Relaxed structures: I-4 ZnIn2Se4(100) on P41212 SiO2(001)

2 cells of ZnIn2Se4(100) on 5 of SiO2(001), with [001] along [120]; the film is strained by −2.9% and −4.1% in the plane and +3.9% along its normal. The learned potential PET-MAD placed the film on the substrate, for up to three pairs of terminations. DFT then relaxed up to 6 Å on each side of the interface, with the rest of the substrate held and the rest of the film rigid, and the same atoms of each slab alone.

The interface (32 In, 110 O, 64 Se, 55 Si and 16 Zn atoms), relaxed in r2SCAN+rVV10:
277
Lattice="4.9536 9.9073 0 -9.9073 4.9536 0 0 0 57.6" pbc="T T F"
O -0.788 1.311 7.239
O -5.742 6.264 7.239
O -0.788 6.264 7.239
O -5.742 11.218 7.239
O -0.788 11.218 7.239
Si -9.432 5.897 7.983
Si -4.478 5.897 7.983
Si 0.475 5.897 7.983
Si -4.478 10.851 7.983
Si 0.475 10.851 7.983
O -8.805 4.433 8.15
O -3.851 4.433 8.15
O 1.103 4.433 8.15
O -3.851 9.386 8.15
O 1.103 9.386 8.15
O -3.611 1.916 8.919
O -8.564 6.87 8.919
O -3.611 6.87 8.919
O 1.343 6.87 8.919
O -3.611 11.824 8.919
Si -3.424 3.457 9.369
Si 1.529 3.457 9.369
Si -3.424 8.41 9.369
Si 1.529 8.41 9.369
Si -3.424 13.364 9.369
O -6.844 3.668 9.806
O -1.89 3.668 9.806
O -6.844 8.622 9.806
O -1.89 8.622 9.806
O 3.064 8.622 9.806
O -4.367 3.775 10.648
O 0.586 3.775 10.648
O -4.367 8.728 10.648
O 0.586 8.728 10.648
O -4.367 13.682 10.648
Si -5.907 3.99 11.081
Si -0.954 3.99 11.081
Si -5.907 8.944 11.081
Si -0.954 8.944 11.081
Si 4 8.944 11.081
O -6.117 5.529 11.52
O -1.163 5.529 11.52
O -6.117 10.483 11.52
O -1.163 10.483 11.52
O 3.79 10.483 11.52
O -1.302 3.046 12.339
O -6.256 7.999 12.339
O -1.303 7.999 12.339
O 3.651 7.999 12.339
O -1.303 12.953 12.339
Si -1.513 1.512 12.789
Si -6.466 6.466 12.789
Si -1.513 6.466 12.789
Si -6.466 11.42 12.789
Si -1.513 11.42 12.789
O -7.999 6.256 13.239
O -3.046 6.256 13.239
O 1.908 6.256 13.239
O -3.046 11.21 13.239
O 1.908 11.21 13.239
O -0.569 1.174 14.053
O -5.523 6.128 14.053
O -0.569 6.128 14.053
O -5.523 11.082 14.053
O -0.569 11.082 14.053
Si -8.943 5.918 14.503
Si -3.989 5.918 14.503
Si 0.964 5.918 14.503
Si -3.989 10.872 14.503
Si 0.964 10.872 14.503
O -8.733 4.385 14.953
O -3.779 4.385 14.953
O 1.174 4.385 14.953
O -3.779 9.338 14.953
O 1.174 9.338 14.953
O -3.651 1.908 15.767
O -8.605 6.862 15.767
O -3.651 6.862 15.767
O 1.302 6.862 15.767
O -3.651 11.815 15.767
Si -3.441 3.441 16.217
Si 1.512 3.441 16.217
Si -3.441 8.395 16.217
Si 1.513 8.395 16.217
Si -3.441 13.348 16.217
O -6.862 3.651 16.667
O -1.908 3.651 16.667
O -6.862 8.605 16.667
O -1.908 8.605 16.667
O 3.046 8.605 16.667
O -4.385 3.779 17.481
O 0.569 3.779 17.481
O -4.385 8.733 17.481
O 0.569 8.733 17.481
O -4.385 13.687 17.481
Si -5.918 3.989 17.931
Si -0.964 3.989 17.931
Si -5.918 8.943 17.931
Si -0.964 8.943 17.931
Si 3.989 8.943 17.931
O -6.128 5.523 18.381
O -1.174 5.523 18.381
O -6.128 10.476 18.381
O -1.174 10.476 18.381
O 3.779 10.476 18.381
O -1.302 3.046 19.195
O -6.256 7.999 19.195
O -1.303 7.999 19.195
O 3.651 7.999 19.195
O -1.303 12.953 19.195
Si -1.513 1.512 19.645
Si -6.466 6.466 19.645
Si -1.513 6.466 19.645
Si -6.466 11.42 19.645
Si -1.513 11.42 19.645
O 1.921 5.981 19.948
O -3.092 11.384 19.978
O -8.002 6.286 20.094
O 1.905 11.213 20.124
O -2.992 6.164 20.234
O -0.567 1.274 20.933
O -5.511 6.149 20.912
O -0.494 6.154 20.883
O -5.51 11.057 20.903
O -0.635 11.116 20.934
Si 1.029 5.799 21.283
Si -3.938 10.949 21.271
Si 0.901 10.87 21.346
Si -8.939 5.99 21.371
Si -4.011 5.969 21.489
O -3.388 9.45 21.566
O 0.967 9.292 21.663
O -8.829 4.426 21.75
O 1.054 4.368 22.037
O -3.932 4.501 22.168
O 1.767 6.82 22.278
O -3.693 7.068 22.643
O 1.167 11.793 22.639
O -3.666 11.879 22.573
O -8.503 6.868 22.659
Si 1.485 8.29 22.812
Si -3.478 8.638 22.96
Si -3.59 13.419 23.039
Si -3.711 3.365 23.301
Si 1.338 3.4 23.313
O 2.875 8.918 23.292
O -7.072 3.855 23.598
O -4.773 9.32 23.633
O -2.241 3.53 23.912
O 0.356 8.043 23.919
O -2.156 8.848 23.867
O -7.198 8.733 24.077
O -4.624 13.764 24.247
O -1.049 1.178 24.314
Si 3.835 9.493 24.426
O 0.225 3.441 24.485
O -4.751 3.47 24.551
Si -5.993 9.645 24.631
Si -1.19 2.721 24.837
Si -0.825 8.67 24.791
Si -6.284 3.694 25.002
O -6.358 11.141 25.031
O -0.284 9.931 25.591
Se -2.511 11.8 26.04
O -6.545 4.8 26.128
O -1.617 2.729 26.379
Se 2.862 8.908 26.383
Se -1.527 7.233 26.464
Se -4.714 9.179 26.536
In -5.689 11.632 27.017
In -1.233 9.851 27.463
In -2.154 1.256 27.676
In -7.26 3.79 27.818
Zn 0.043 6.319 27.996
Zn -4.831 8.424 28.728
Se 2.176 6.565 28.941
Se 0.758 10.367 29.113
Se -1.824 5.253 29.179
Se -6.945 7.624 29.238
Se -4.259 12.756 29.174
Se -0.209 1.56 29.335
Se -5.137 4.085 29.264
Se -2.884 9.354 29.626
In -1.143 3.41 30.838
In -7.413 9.708 30.784
Zn 0.103 12.063 30.77
Zn -4.886 14.477 30.798
In -6.093 5.826 30.874
In -2.317 7.158 30.87
Se 3.043 8.948 32.095
Se -1.874 11.452 32.104
Se -0.211 7.736 32.24
Se -5.273 10.209 32.196
Se -3.156 2.979 32.376
Se -8.11 5.456 32.376
Se 0.756 3.906 32.495
Se -4.197 6.383 32.495
Zn 0.087 5.876 33.788
Zn -4.867 8.353 33.788
In -1.146 9.608 33.778
In 2.582 10.867 33.791
In -6.099 12.084 33.778
In -2.372 13.344 33.791
Se -1.898 5.242 35.071
Se -6.851 7.719 35.071
Se -0.276 1.537 35.194
Se -5.229 4.013 35.194
Se 1.797 6.695 35.338
Se -3.156 9.171 35.338
Se 0.756 10.098 35.458
Se -4.197 12.575 35.458
In -1.145 3.415 36.74
In -6.099 5.892 36.74
In -2.372 7.152 36.753
In -7.326 9.629 36.753
Zn 0.087 12.068 36.751
Zn -4.867 14.545 36.751
Se 3.056 8.958 38.033
Se -1.898 11.434 38.033
Se -0.276 7.729 38.156
Se -5.229 10.205 38.156
Se -3.156 2.979 38.3
Se -8.11 5.456 38.3
Se 0.756 3.906 38.42
Se -4.197 6.383 38.42
Zn 0.087 5.876 39.713
Zn -4.867 8.353 39.713
In -1.146 9.608 39.702
In 2.582 10.867 39.715
In -6.099 12.084 39.702
In -2.372 13.344 39.715
Se -1.898 5.242 40.996
Se -6.851 7.719 40.996
Se -0.276 1.537 41.119
Se -5.229 4.013 41.119
Se 1.797 6.695 41.262
Se -3.156 9.171 41.262
Se 0.756 10.098 41.382
Se -4.197 12.575 41.382
In -1.145 3.415 42.664
In -6.099 5.892 42.664
In -2.372 7.152 42.678
In -7.326 9.629 42.678
Zn 0.087 12.068 42.675
Zn -4.867 14.545 42.675
Se 3.056 8.958 43.958
Se -1.898 11.434 43.958
Se -0.276 7.729 44.081
Se -5.229 10.205 44.081
Se -3.156 2.979 44.225
Se -8.11 5.456 44.225
Se 0.756 3.906 44.344
Se -4.197 6.383 44.344
Zn 0.069 5.889 45.627
Zn -4.885 8.366 45.627
In -1.13 9.612 45.62
In 2.618 10.874 45.639
In -6.084 12.089 45.62
In -2.336 13.351 45.639
Se -1.768 5.042 46.996
Se -6.722 7.519 46.996
Se -0.329 1.657 47.098
Se -5.283 4.134 47.098
Se 1.8 6.721 47.186
Se -3.154 9.198 47.186
Se 0.774 10.074 47.3
Se -4.18 12.551 47.3
In 2.057 4.415 48.269
In -2.897 6.892 48.269
Zn -4.417 2.318 48.363
Zn -9.371 4.794 48.363
In -1.224 3.285 49.016
In -6.178 5.762 49.016
Se -3.241 2.603 50.326
Se -8.195 5.08 50.326
Se 0.752 4.216 50.364
Se -4.201 6.693 50.364

The strained slab of I-4 ZnIn2Se4(100) alone (32 In, 64 Se and 16 Zn atoms), relaxed in r2SCAN+rVV10:
112
Lattice="4.9536 9.9073 0 -9.9073 4.9536 0 0 0 38.4" pbc="T T F"
Se -0.539 7.439 7.099
Se 3.318 9.128 7.059
Se -5.492 9.916 7.1
Se -1.636 11.605 7.059
In -1.203 9.467 8.393
In -6.156 11.944 8.393
Zn -0.043 6.354 9.077
Zn -4.997 8.83 9.077
In 2.667 10.28 9.153
In -2.287 12.757 9.153
Se -1.919 5.234 10.117
Se -6.874 7.711 10.117
Se -0.275 1.554 10.227
Se -5.228 4.03 10.227
Se 1.931 6.738 10.343
Se -3.023 9.215 10.343
Se 0.52 10.082 10.433
Se -4.434 12.559 10.433
In -1.151 3.423 11.79
In -6.105 5.899 11.79
In -2.392 7.178 11.791
In -7.346 9.654 11.791
Zn 0.109 12.066 11.8
Zn -4.845 14.543 11.8
Se 3.051 8.964 13.077
Se -1.902 11.441 13.077
Se -0.28 7.723 13.199
Se -5.234 10.2 13.199
Se -3.159 2.98 13.345
Se -8.112 5.457 13.345
Se 0.754 3.907 13.464
Se -4.2 6.384 13.464
In -1.148 9.608 14.747
In -6.102 12.085 14.747
Zn 0.085 5.877 14.757
Zn -4.869 8.353 14.757
In 2.579 10.868 14.76
In -2.374 13.345 14.76
Se -1.9 5.243 16.04
Se -6.854 7.72 16.04
Se -0.278 1.537 16.163
Se -5.232 4.014 16.163
Se 1.795 6.695 16.307
Se -3.159 9.172 16.307
Se 0.754 10.099 16.427
Se -4.2 12.576 16.427
In -1.148 3.416 17.709
In -6.102 5.893 17.709
In -2.374 7.153 17.722
In -7.328 9.63 17.722
Zn 0.085 12.069 17.72
Zn -4.869 14.545 17.72
Se 3.054 8.958 19.002
Se -1.9 11.435 19.002
Se -0.278 7.729 19.125
Se -5.232 10.206 19.125
Se -3.159 2.98 19.269
Se -8.112 5.457 19.269
Se 0.754 3.907 19.389
Se -4.2 6.384 19.389
Zn 0.085 5.877 20.682
Zn -4.869 8.353 20.682
In -1.148 9.608 20.671
In 2.579 10.868 20.684
In -6.102 12.085 20.671
In -2.374 13.345 20.684
Se -1.9 5.243 21.965
Se -6.854 7.72 21.965
Se -0.278 1.537 22.087
Se -5.232 4.014 22.087
Se 1.795 6.695 22.231
Se -3.159 9.172 22.231
Se 0.754 10.099 22.351
Se -4.2 12.576 22.351
In -1.148 3.416 23.633
In -6.102 5.893 23.633
In -2.374 7.153 23.646
In -7.328 9.63 23.646
Zn 0.085 12.069 23.644
Zn -4.869 14.545 23.644
Se 3.054 8.958 24.927
Se -1.9 11.435 24.927
Se -0.278 7.729 25.05
Se -5.232 10.206 25.05
Se -3.159 2.98 25.194
Se -8.112 5.457 25.194
Se 0.754 3.907 25.313
Se -4.2 6.384 25.313
Zn 0.067 5.889 26.596
Zn -4.887 8.366 26.596
In -1.132 9.612 26.589
In 2.615 10.874 26.608
In -6.086 12.089 26.589
In -2.339 13.351 26.608
Se -1.771 5.042 27.965
Se -6.724 7.519 27.965
Se -0.331 1.658 28.067
Se -5.285 4.134 28.067
Se 1.798 6.722 28.155
Se -3.156 9.199 28.155
Se 0.772 10.075 28.269
Se -4.182 12.552 28.269
In 2.055 4.416 29.238
In -2.899 6.892 29.238
Zn -4.42 2.318 29.332
Zn -9.373 4.795 29.332
In -1.227 3.285 29.985
In -6.18 5.762 29.985
Se -3.244 2.604 31.295
Se 0.75 4.217 31.333
Se -8.197 5.081 31.295
Se -4.204 6.694 31.333

The interface (32 In, 110 O, 64 Se, 55 Si and 16 Zn atoms), relaxed in r2SCAN+rVV10:
277
Lattice="4.9536 9.9073 0 -9.9073 4.9536 0 0 0 57.6" pbc="T T F"
O -1.911 1.301 7.211
O -6.865 6.255 7.211
O -1.911 6.255 7.211
O 3.043 6.255 7.211
O -1.911 11.208 7.211
Si -8.001 5.896 8.137
Si -3.047 5.896 8.137
Si 1.906 5.896 8.137
Si -3.047 10.85 8.137
Si 1.906 10.85 8.137
O -8.646 4.457 8.436
O -3.693 4.457 8.436
O 1.261 4.457 8.436
O -3.693 9.41 8.436
O 1.261 9.41 8.436
O -3.732 1.936 9.208
O -8.686 6.889 9.208
O -3.732 6.889 9.208
O 1.221 6.889 9.208
O -3.732 11.843 9.208
Si -3.45 3.454 9.683
Si 1.504 3.454 9.683
Si -3.45 8.407 9.683
Si 1.504 8.407 9.683
Si -3.45 13.361 9.683
O -6.868 3.633 10.156
O -1.915 3.633 10.156
O -6.868 8.587 10.156
O -1.915 8.587 10.156
O 3.039 8.587 10.156
O -4.394 3.786 10.944
O 0.56 3.786 10.944
O -4.394 8.74 10.944
O 0.56 8.74 10.944
O -4.394 13.693 10.944
Si -5.921 3.989 11.411
Si -0.968 3.989 11.411
Si -5.922 8.943 11.411
Si -0.968 8.943 11.411
Si 3.986 8.942 11.411
O -6.139 5.525 11.854
O -1.185 5.525 11.854
O -6.139 10.479 11.854
O -1.185 10.478 11.854
O 3.769 10.479 11.854
O -1.302 3.046 12.676
O -6.256 7.999 12.676
O -1.303 7.999 12.676
O 3.651 7.999 12.676
O -1.303 12.953 12.676
Si -1.513 1.512 13.126
Si -6.466 6.466 13.126
Si -1.513 6.466 13.126
Si -6.466 11.42 13.126
Si -1.513 11.42 13.126
O -7.999 6.256 13.575
O -3.046 6.256 13.575
O 1.908 6.256 13.575
O -3.046 11.21 13.575
O 1.908 11.21 13.575
O -0.569 1.174 14.389
O -5.523 6.128 14.389
O -0.569 6.128 14.389
O -5.523 11.082 14.389
O -0.569 11.082 14.389
Si -8.943 5.918 14.839
Si -3.989 5.918 14.839
Si 0.964 5.918 14.839
Si -3.989 10.872 14.839
Si 0.964 10.872 14.839
O -8.733 4.385 15.289
O -3.779 4.385 15.289
O 1.174 4.385 15.289
O -3.779 9.338 15.289
O 1.174 9.338 15.289
O -3.651 1.908 16.103
O -8.605 6.862 16.103
O -3.651 6.862 16.103
O 1.302 6.862 16.103
O -3.651 11.815 16.103
Si -3.441 3.441 16.553
Si 1.512 3.441 16.553
Si -3.441 8.395 16.553
Si 1.513 8.395 16.553
Si -3.441 13.348 16.553
O -6.862 3.651 17.003
O -1.908 3.651 17.003
O -6.862 8.605 17.003
O -1.908 8.605 17.003
O 3.046 8.605 17.003
O -4.385 3.779 17.817
O 0.569 3.779 17.817
O -4.385 8.733 17.817
O 0.569 8.733 17.817
O -4.385 13.687 17.817
Si -5.918 3.989 18.267
Si -0.964 3.989 18.267
Si -5.918 8.943 18.267
Si -0.964 8.943 18.267
Si 3.989 8.943 18.267
O -6.128 5.523 18.717
O -1.174 5.523 18.717
O -6.128 10.476 18.717
O -1.174 10.476 18.717
O 3.779 10.476 18.717
O -1.302 3.046 19.531
O -6.256 7.999 19.531
O -1.303 7.999 19.531
O 3.651 7.999 19.531
O -1.303 12.953 19.531
Si -1.513 1.512 19.981
Si -6.466 6.466 19.981
Si -1.513 6.466 19.981
Si -6.466 11.42 19.981
Si -1.513 11.42 19.981
O -8.016 6.173 20.331
O 1.902 11.095 20.302
O 1.91 6.109 20.357
O -3.021 6.179 20.513
O -3.022 11.254 20.541
O -0.551 6.083 21.223
O -0.518 11.129 21.236
O -0.558 1.239 21.259
O -5.535 6.144 21.256
O -5.557 11.313 21.297
Si 0.98 5.809 21.634
Si -8.926 5.862 21.621
Si 1.022 10.838 21.627
Si -4.017 5.932 21.771
Si -4.044 11.047 21.781
O 1.143 9.301 22.109
O -4.122 9.467 22.124
O -3.882 14.249 22.127
O 1.157 4.29 22.168
O -3.926 4.455 22.414
O -3.286 1.917 22.736
O -8.333 6.755 22.832
O 1.392 6.752 22.85
O -3.696 7.011 22.935
O -3.677 11.931 23.105
Si 1.383 8.283 23.339
Si -3.614 8.562 23.338
Si 1.371 3.278 23.396
Si -3.621 3.295 23.507
Si -3.595 13.511 23.546
O -2.153 9.142 23.672
O 2.858 8.51 23.93
O -7.098 4.1 24.091
O -7.18 8.626 24.231
O -4.898 2.848 24.409
O 0.139 3.199 24.405
O -2.343 3.82 24.371
O 0.212 8.399 24.423
O -4.602 8.779 24.641
O -4.675 13.918 24.691
Si -1.31 8.577 24.942
Si -5.996 8.381 25.245
Si -6.097 3.561 25.277
Si -1.023 3.866 25.301
Si 3.725 8.784 25.266
O -2.092 7.316 25.527
Se 2.201 10.453 26.111
Se 0.228 5.652 26.194
Se -4.499 4.924 26.337
O -2.029 12.745 26.346
O 3.592 7.739 26.464
O -1.264 3.128 26.71
O -6.181 7.84 26.669
Se -1.03 9.85 26.775
In -1.424 7.401 27.57
In -3.27 2.816 27.658
Zn -5.297 6.565 27.896
Zn -2.19 11.702 27.9
In 2.503 8.696 27.994
In 0.087 4.046 28.229
Se -4.187 10.874 29.064
Se -7.017 5.599 29.263
Se -3.286 6.856 29.266
Se -7.534 9.546 29.294
Se 4.522 9.7 29.29
Se 0.544 7.983 29.428
Se -0.211 11.81 29.358
Se -1.844 3.556 29.788
In -3.527 8.982 30.771
In -4.777 12.681 30.835
Zn -1.102 1.494 30.904
In -5.916 3.852 30.857
Zn 1.467 6.299 30.873
In -7.202 7.564 30.896
Se -0.546 5.719 32.155
Se -1.489 9.662 32.225
Se 1.885 10.665 32.154
Se -3.948 4.735 32.286
Se 0.811 1.833 32.407
Se 3.288 6.787 32.407
Se -5.41 8.393 32.527
Se -2.933 13.346 32.527
In -3.511 2.69 33.809
In 0.227 3.919 33.823
Zn -4.764 6.415 33.82
In -1.034 7.644 33.809
In 2.704 8.872 33.823
Zn -2.287 11.369 33.82
Se -6.731 5.731 35.103
Se -4.255 10.685 35.103
Se 2.25 4.715 35.226
Se 4.727 9.669 35.226
Se -2.904 6.786 35.37
Se -0.427 11.74 35.37
Se -1.695 3.439 35.489
Se 0.782 8.393 35.489
Zn -1.048 1.462 36.783
In -5.965 3.919 36.785
Zn 1.428 6.415 36.783
In -7.226 7.644 36.772
In -3.488 8.872 36.785
In -4.749 12.598 36.772
Se -0.539 5.731 38.065
Se 1.938 10.685 38.065
Se -3.942 4.715 38.188
Se -1.465 9.669 38.188
Se 0.811 1.833 38.332
Se 3.288 6.787 38.332
Se -5.41 8.393 38.452
Se -2.933 13.346 38.452
In -3.511 2.69 39.734
In 0.227 3.919 39.747
Zn -4.764 6.415 39.745
In -1.034 7.644 39.734
In 2.704 8.872 39.747
Zn -2.287 11.369 39.745
Se -6.731 5.731 41.028
Se -4.255 10.685 41.028
Se 2.25 4.715 41.151
Se 4.727 9.669 41.151
Se -2.904 6.786 41.294
Se -0.427 11.74 41.294
Se -1.695 3.439 41.414
Se 0.782 8.393 41.414
Zn -1.048 1.462 42.707
In -5.965 3.919 42.709
Zn 1.428 6.415 42.707
In -7.226 7.644 42.696
In -3.488 8.872 42.709
In -4.749 12.598 42.696
Se -0.539 5.731 43.99
Se 1.938 10.685 43.99
Se -3.942 4.715 44.113
Se -1.465 9.669 44.113
Se 0.811 1.833 44.257
Se 3.288 6.787 44.257
Se -5.41 8.393 44.376
Se -2.933 13.346 44.376
In -3.496 2.696 45.652
In 0.259 3.935 45.67
Zn -4.77 6.394 45.659
In -1.019 7.65 45.652
In 2.736 8.889 45.67
Zn -2.293 11.348 45.659
Se -6.748 5.969 47.028
Se -4.272 10.923 47.028
Se 2.28 4.587 47.13
Se 4.756 9.541 47.13
Se -2.886 6.767 47.218
Se -0.409 11.72 47.218
Se -1.695 3.469 47.332
Se 0.782 8.423 47.332
In -6.541 3.812 48.301
In -4.064 8.766 48.301
Zn -0.595 1.606 48.395
Zn 1.882 6.559 48.395
In -7.367 7.701 49.047
In -4.891 12.655 49.047
Se 0.518 2.083 50.358
Se 2.994 7.037 50.358
Se -5.227 8.142 50.396
Se -2.75 13.096 50.396
